Relaxed structures from a DFT study of Ni(iPr-dad)2 adsorbed on Ni/Si-terminated NiSi(111)

They can include metastable forms and reference structures, such as a clean host or a free molecule. Learned potentials proposed many of the starting structures, and made any amorphous part.

A slab (C16H32N4Ni57Si64), relaxed in rev-vdW-DF2 with the first 68 atoms held:
173
Lattice="12.7812 0 0 -2.3901 12.0786 0 0 0 30" pbc="T T F"
Si 12.391 1.375 6
Si 5.402 4.395 6
Si 11.195 7.415 6
Si 4.207 10.434 6
Ni 7.761 0.351 6.214
Ni 0.773 3.371 6.214
Ni 6.566 6.391 6.214
Ni -0.422 9.41 6.214
Si 2.795 2.331 6.349
Si 8.588 5.351 6.349
Si 1.6 8.37 6.349
Si 7.393 11.39 6.349
Si 8.068 2.721 6.425
Si 1.08 5.741 6.425
Si 6.873 8.76 6.425
Si -0.115 11.78 6.425
Ni 10.09 1.681 6.56
Ni 3.102 4.701 6.56
Ni 8.895 7.721 6.56
Ni 1.907 10.74 6.56
Si 5.46 0.657 6.774
Si 11.253 3.677 6.774
Si 4.265 6.697 6.774
Si 10.058 9.716 6.774
Ni 4.741 2.824 7.511
Ni 10.534 5.844 7.511
Ni 3.546 8.863 7.511
Ni 9.339 11.883 7.511
Ni 1.213 1.257 7.78
Ni 7.007 4.277 7.78
Ni 0.018 7.296 7.78
Ni 5.811 10.316 7.78
Si 7.483 0.404 8.517
Si 0.494 3.424 8.517
Si 6.288 6.443 8.517
Si -0.701 9.463 8.517
Ni 8.646 2.4 8.731
Ni 1.658 5.42 8.731
Ni 7.451 8.439 8.731
Ni 0.463 11.459 8.731
Si 10.668 1.36 8.866
Si 3.16 1.75 8.942
Si 3.68 4.379 8.866
Si 8.953 4.77 8.942
Si 9.473 7.399 8.866
Si 1.965 7.789 8.942
Si 2.485 10.419 8.866
Si 7.758 10.809 8.942
Ni 5.182 0.71 9.077
Ni 10.975 3.73 9.077
Ni 3.987 6.749 9.077
Ni 9.78 9.769 9.077
Si 6.345 2.706 9.291
Si -0.643 5.725 9.291
Si 5.15 8.745 9.291
Si -1.838 11.765 9.291
Ni -0.167 1.853 10.028
Ni 5.627 4.873 10.028
Ni -1.362 7.892 10.028
Ni 4.432 10.912 10.028
Ni 9.087 0.286 10.296
Ni 2.099 3.305 10.296
Ni 7.892 6.325 10.296
Ni 0.903 9.345 10.296
Si 8.368 2.453 11.033
Si 1.38 5.472 11.033
Si 7.173 8.492 11.033
Si 0.185 11.512 11.033
Ni 3.731 1.421 11.21
Ni 9.526 4.437 11.235
Ni 8.347 10.485 11.229
Ni 2.509 7.49 11.262
Si 5.751 0.371 11.408
Si 11.53 3.358 11.423
Si 4.527 6.416 11.406
Si 9.839 6.801 11.43
Si 10.367 9.447 11.379
Si 11.037 0.745 11.508
Si 4.024 3.8 11.487
Si 2.834 9.844 11.488
Ni 6.052 2.743 11.573
Ni -0.938 5.735 11.551
Ni 4.854 8.798 11.601
Ni -2.098 11.796 11.585
Si 1.441 1.745 11.765
Si 7.237 4.737 11.786
Si 6.063 10.778 11.786
Si 0.221 7.764 11.853
Ni 7.713 0.874 12.536
Ni 0.674 3.945 12.546
Ni 6.472 6.913 12.508
Ni -0.526 9.981 12.68
Ni 8.701 8.3 12.797
Ni 1.739 11.397 12.841
Ni 9.946 2.282 12.859
Ni 2.946 5.387 12.858
Si 3.395 1.394 13.579
Si 9.187 4.324 13.636
Ni 10.281 6.431 13.647
Si 8.112 10.408 13.619
Ni 4.521 3.483 13.71
Si 2.185 7.454 13.651
Ni 11.606 0.421 13.757
Si 10.643 8.746 13.817
Ni 3.262 9.531 13.755
Ni 1.044 1.746 13.934
Si 6.435 2.311 13.937
Si -0.537 5.402 13.914
Si 11.855 2.854 14.041
Ni 6.832 4.59 13.975
Si 4.922 5.863 14.009
Si 5.204 8.365 13.965
Ni 5.69 10.632 13.974
Si 3.75 11.873 13.95
Ni -0.137 7.712 14.129
Si -1.458 11.574 14.054
Si 9.344 0.46 14.249
Si 2.315 3.584 14.194
Si 8.051 6.503 14.197
Si 1.05 9.687 14.422
H 2.148 11.839 15.671
H 1.587 6.133 15.901
C -0.79 11.13 15.925
N 0.548 10.501 16.023
H 8.446 8.726 16.189
H 10.137 6.571 16.262
H 1.593 0.061 16.354
C -1.862 10.335 16.534
H 3.665 5.046 16.625
H 3.052 9.728 16.618
H 9.935 10.814 16.623
C 1.657 11.394 16.561
H 3.098 1.282 16.753
H 1.387 3.851 16.835
H 3.766 6.798 16.941
N -1.647 9.114 16.898
C 1.746 5.982 16.979
Ni 0.238 8.649 16.954
H -0.08 4.798 17.165
C 3.251 5.868 17.229
C 10.298 6.825 17.32
C 8.655 8.758 17.271
C 2.723 10.56 17.26
C 3.594 0.523 17.379
C 0.993 4.715 17.394
H 3.606 11.192 17.449
H 11.324 6.538 17.586
N 1.18 7.183 17.645
C 10.085 8.313 17.576
H 8.434 9.774 17.633
H 4.494 1.002 17.794
H 7.951 8.075 17.766
H 9.591 6.239 17.927
H 2.931 0.267 18.213
H 2.359 10.139 18.205
H 3.48 5.656 18.285
H 1.107 4.506 18.47
H 10.278 8.469 18.65
C 1.31 7.169 18.972
N 0.215 9.215 18.997
H -0.779 11.027 18.975
H 1.801 6.344 19.493
C 0.766 8.248 19.692
C -0.357 10.352 19.739
H 1.602 11.329 19.906
H 10.438 9.511 20.17
C 0.728 11.102 20.528
C -1.496 9.968 20.695
H 0.811 8.254 20.789
H 0.327 12.048 20.921
H -1.866 10.869 21.207
H 1.066 10.499 21.384
H -1.148 9.264 21.465

A slab (C16H32N4Ni57Si64, net moment 1 μB), relaxed in rev-vdW-DF2 with the first 68 atoms held:
173
Lattice="12.7812 0 0 -2.3901 12.0786 0 0 0 30" pbc="T T F"
Si 12.391 1.375 6
Si 5.402 4.395 6
Si 11.195 7.415 6
Si 4.207 10.434 6
Ni 7.761 0.351 6.214
Ni 0.773 3.371 6.214
Ni 6.566 6.391 6.214
Ni -0.422 9.41 6.214
Si 2.795 2.331 6.349
Si 8.588 5.351 6.349
Si 1.6 8.37 6.349
Si 7.393 11.39 6.349
Si 8.068 2.721 6.425
Si 1.08 5.741 6.425
Si 6.873 8.76 6.425
Si -0.115 11.78 6.425
Ni 10.09 1.681 6.56
Ni 3.102 4.701 6.56
Ni 8.895 7.721 6.56
Ni 1.907 10.74 6.56
Si 5.46 0.657 6.774
Si 11.253 3.677 6.774
Si 4.265 6.697 6.774
Si 10.058 9.716 6.774
Ni 4.741 2.824 7.511
Ni 10.534 5.844 7.511
Ni 3.546 8.863 7.511
Ni 9.339 11.883 7.511
Ni 1.213 1.257 7.78
Ni 7.007 4.277 7.78
Ni 0.018 7.296 7.78
Ni 5.811 10.316 7.78
Si 7.483 0.404 8.517
Si 0.494 3.424 8.517
Si 6.288 6.443 8.517
Si -0.701 9.463 8.517
Ni 8.646 2.4 8.731
Ni 1.658 5.42 8.731
Ni 7.451 8.439 8.731
Ni 0.463 11.459 8.731
Si 10.668 1.36 8.866
Si 3.16 1.75 8.942
Si 3.68 4.379 8.866
Si 8.953 4.77 8.942
Si 9.473 7.399 8.866
Si 1.965 7.789 8.942
Si 2.485 10.419 8.866
Si 7.758 10.809 8.942
Ni 5.182 0.71 9.077
Ni 10.975 3.73 9.077
Ni 3.987 6.749 9.077
Ni 9.78 9.769 9.077
Si 6.345 2.706 9.291
Si -0.643 5.725 9.291
Si 5.15 8.745 9.291
Si -1.838 11.765 9.291
Ni -0.167 1.853 10.028
Ni 5.627 4.873 10.028
Ni -1.362 7.892 10.028
Ni 4.432 10.912 10.028
Ni 9.087 0.286 10.296
Ni 2.099 3.305 10.296
Ni 7.892 6.325 10.296
Ni 0.903 9.345 10.296
Si 8.368 2.453 11.033
Si 1.38 5.472 11.033
Si 7.173 8.492 11.033
Si 0.185 11.512 11.033
Ni 3.724 1.422 11.217
Ni 9.518 4.442 11.228
Ni 8.341 10.478 11.223
Ni 2.513 7.487 11.272
Si 5.737 0.366 11.413
Si 11.527 3.369 11.414
Si 4.533 6.409 11.415
Si 10.38 9.446 11.387
Si 11.018 0.768 11.49
Si 4.024 3.796 11.49
Ni -0.954 5.742 11.541
Si 9.821 6.816 11.456
Si 2.833 9.849 11.475
Ni 6.049 2.744 11.573
Ni 4.854 8.787 11.582
Ni -2.124 11.805 11.573
Si 1.441 1.732 11.792
Si 7.233 4.739 11.791
Si 6.048 10.781 11.771
Si 0.217 7.762 11.852
Ni 7.69 0.886 12.523
Ni 0.681 3.922 12.543
Ni 6.49 6.915 12.524
Ni -0.476 9.982 12.65
Ni 8.721 8.354 12.827
Ni 9.928 2.327 12.852
Ni 2.944 5.364 12.866
Ni 1.757 11.397 12.874
Si 3.4 1.375 13.606
Si 9.211 4.382 13.631
Si 8.014 10.43 13.61
Ni 11.483 0.473 13.727
Ni 4.514 3.476 13.714
Ni 10.293 6.493 13.678
Si 2.201 7.43 13.658
Ni 3.334 9.506 13.706
Si 6.439 2.326 13.944
Si -0.523 5.424 13.876
Si 5.256 8.36 13.932
Si 10.667 8.862 13.87
Ni 5.661 10.648 13.949
Si -1.761 11.451 13.92
Ni 1.031 1.647 13.981
Si 11.866 2.86 14.018
Ni 6.85 4.609 13.984
Si 4.92 5.849 14.015
Si 3.733 11.893 13.975
Ni -0.12 7.746 14.134
Si 9.262 0.509 14.246
Si 2.294 3.534 14.229
Si 8.074 6.539 14.251
Si 1.187 9.669 14.395
H 4.318 0.001 16.043
H -0.54 11.314 15.962
C -0.201 8.577 16.084
H 3.094 5.518 16.243
H -1.237 8.9 16.242
N 0.786 9.681 16.227
H 4.215 10.561 16.432
H 0.662 4.558 16.636
H -0.574 6.522 16.693
C 0.148 7.346 16.742
C 0.181 10.962 16.735
H 6.59 9.975 16.792
C 1.242 12.039 16.902
H 8.063 0.312 16.975
H 3.149 0.946 16.988
H 5.527 8.611 17.218
C 3.158 5.673 17.331
N 1.289 7.233 17.366
H 3.83 6.525 17.517
C 5.821 9.633 17.501
C 4.617 10.581 17.46
C 0.824 4.772 17.706
H 6.537 0.603 17.846
H 3.596 4.769 17.781
Ni 2.129 8.905 17.774
H 1.837 11.854 17.809
C 5.023 12.018 17.783
C 1.769 5.952 17.909
H -1.391 10.031 17.964
C -0.596 10.788 18.033
H 1.268 3.871 18.153
H -0.157 4.934 18.179
N 3.554 10.032 18.316
H -1.072 11.746 18.29
H 6.254 9.607 18.515
H 7.985 0.015 18.721
H 0.092 10.507 18.842
H 1.895 6.11 18.993
C 3.567 10.324 19.607
H 0.257 7.47 19.723
N 1.761 8.885 19.716
H 4.298 11.003 20.05
C 2.595 9.657 20.387
C 0.791 8.072 20.475
H -0.813 9.562 20.526
H 2.316 6.579 20.968
C -0.243 8.929 21.215
C 1.496 7.124 21.456
H 2.567 9.757 21.476
H -0.951 8.276 21.746
H 0.779 6.392 21.855
H 0.243 9.577 21.961
H 1.919 7.68 22.306

A slab (C16H32N4Ni57Si64), relaxed in rev-vdW-DF2 with the first 68 atoms held:
173
Lattice="12.7812 0 0 -2.3901 12.0786 0 0 0 30" pbc="T T F"
Si 12.391 1.375 6
Si 5.402 4.395 6
Si 11.195 7.415 6
Si 4.207 10.434 6
Ni 7.761 0.351 6.214
Ni 0.773 3.371 6.214
Ni 6.566 6.391 6.214
Ni -0.422 9.41 6.214
Si 2.795 2.331 6.349
Si 8.588 5.351 6.349
Si 1.6 8.37 6.349
Si 7.393 11.39 6.349
Si 8.068 2.721 6.425
Si 1.08 5.741 6.425
Si 6.873 8.76 6.425
Si -0.115 11.78 6.425
Ni 10.09 1.681 6.56
Ni 3.102 4.701 6.56
Ni 8.895 7.721 6.56
Ni 1.907 10.74 6.56
Si 5.46 0.657 6.774
Si 11.253 3.677 6.774
Si 4.265 6.697 6.774
Si 10.058 9.716 6.774
Ni 4.741 2.824 7.511
Ni 10.534 5.844 7.511
Ni 3.546 8.863 7.511
Ni 9.339 11.883 7.511
Ni 1.213 1.257 7.78
Ni 7.007 4.277 7.78
Ni 0.018 7.296 7.78
Ni 5.811 10.316 7.78
Si 7.483 0.404 8.517
Si 0.494 3.424 8.517
Si 6.288 6.443 8.517
Si -0.701 9.463 8.517
Ni 8.646 2.4 8.731
Ni 1.658 5.42 8.731
Ni 7.451 8.439 8.731
Ni 0.463 11.459 8.731
Si 10.668 1.36 8.866
Si 3.16 1.75 8.942
Si 3.68 4.379 8.866
Si 8.953 4.77 8.942
Si 9.473 7.399 8.866
Si 1.965 7.789 8.942
Si 2.485 10.419 8.866
Si 7.758 10.809 8.942
Ni 5.182 0.71 9.077
Ni 10.975 3.73 9.077
Ni 3.987 6.749 9.077
Ni 9.78 9.769 9.077
Si 6.345 2.706 9.291
Si -0.643 5.725 9.291
Si 5.15 8.745 9.291
Si -1.838 11.765 9.291
Ni -0.167 1.853 10.028
Ni 5.627 4.873 10.028
Ni -1.362 7.892 10.028
Ni 4.432 10.912 10.028
Ni 9.087 0.286 10.296
Ni 2.099 3.305 10.296
Ni 7.892 6.325 10.296
Ni 0.903 9.345 10.296
Si 8.368 2.453 11.033
Si 1.38 5.472 11.033
Si 7.173 8.492 11.033
Si 0.185 11.512 11.033
Ni 3.726 1.422 11.226
Ni 2.539 7.46 11.221
Ni 8.321 10.48 11.22
Ni 9.517 4.463 11.257
Si 5.738 0.359 11.413
Si 11.527 3.382 11.419
Si 4.559 6.403 11.427
Si 10.34 9.429 11.409
Si 11.01 0.772 11.498
Si 4.027 3.793 11.481
Si 9.826 6.828 11.467
Si 2.837 9.825 11.489
Ni 6.048 2.74 11.569
Ni -0.939 5.766 11.578
Ni 4.862 8.777 11.577
Ni -2.135 11.804 11.574
Si 1.44 1.723 11.793
Si 7.229 4.739 11.765
Si 0.255 7.762 11.782
Si 6.033 10.785 11.795
Ni 7.68 0.889 12.538
Ni 0.695 3.902 12.533
Ni -0.494 9.946 12.529
Ni 6.488 6.938 12.61
Ni 2.937 5.341 12.85
Ni 9.931 2.337 12.867
Ni 8.743 8.379 12.851
Ni 1.75 11.386 12.85
Si 3.41 1.361 13.628
Si 9.182 4.4 13.648
Si 2.235 7.411 13.619
Si 8 10.441 13.608
Ni 11.493 0.46 13.732
Ni 4.498 3.469 13.712
Ni 10.308 6.49 13.696
Ni 3.312 9.526 13.725
Si 6.423 2.334 13.92
Ni 6.826 4.621 13.937
Si -0.552 5.347 13.923
Si 5.253 8.42 13.947
Si -1.752 11.388 13.937
Ni 1.05 1.596 13.986
Si 11.897 2.833 14.025
Si 4.873 5.843 13.998
Ni -0.135 7.632 13.967
Si 10.712 8.862 13.982
Ni 5.644 10.691 13.992
Si 3.698 11.901 14.017
Si 1.086 9.567 14.24
Si 9.27 0.529 14.264
Si 2.28 3.522 14.252
Si 8.111 6.602 14.275
H 8.5 9.305 15.874
H 6.723 7.436 16.134
H 9.641 3.027 16.338
C 7.683 6.9 16.299
H 6.732 4.885 16.384
H 1.227 6.021 16.639
H 7.099 2.731 16.732
H -0.836 7.401 16.674
C 7.536 5.526 16.77
H 10.764 9.325 16.914
C 8.609 9.047 16.951
H -0.189 5.048 17.107
N 8.643 7.586 17.063
H 1.229 8.564 17.126
H 6.443 9.182 17.326
H 9.835 10.78 17.337
C 9.761 3.085 17.432
C 0.468 5.872 17.423
C 9.888 9.688 17.469
H 7.329 10.706 17.506
N 8.432 5.12 17.617
C -0.33 7.165 17.627
H 10.659 3.68 17.652
C 7.386 9.62 17.683
H 9.908 2.063 17.814
C 7.266 2.891 17.81
C 0.587 8.334 17.991
C 8.52 3.719 18.07
H 6.365 3.363 18.233
Ni 9.585 6.529 18.245
H 0.01 9.237 18.235
H 7.384 1.9 18.271
H 0.978 5.577 18.354
H 10.03 9.463 18.538
N 11.38 6.93 18.613
H 1.246 8.094 18.839
H 7.476 9.44 18.766
H 8.694 3.771 19.158
C -1.09 6.898 19.907
H 7.6 5.442 20.079
N 9.507 6.226 20.092
H -0.09 7.127 20.278
H 7.431 7.873 20.503
C 10.63 6.51 20.741
C 8.274 5.895 20.823
C 7.607 7.176 21.334
H 9.041 3.997 21.584
H 10.712 6.452 21.829
H 6.642 6.943 21.806
C 8.498 4.881 21.948
H 8.247 7.676 22.077
H 7.527 4.553 22.346
H 9.067 5.315 22.784
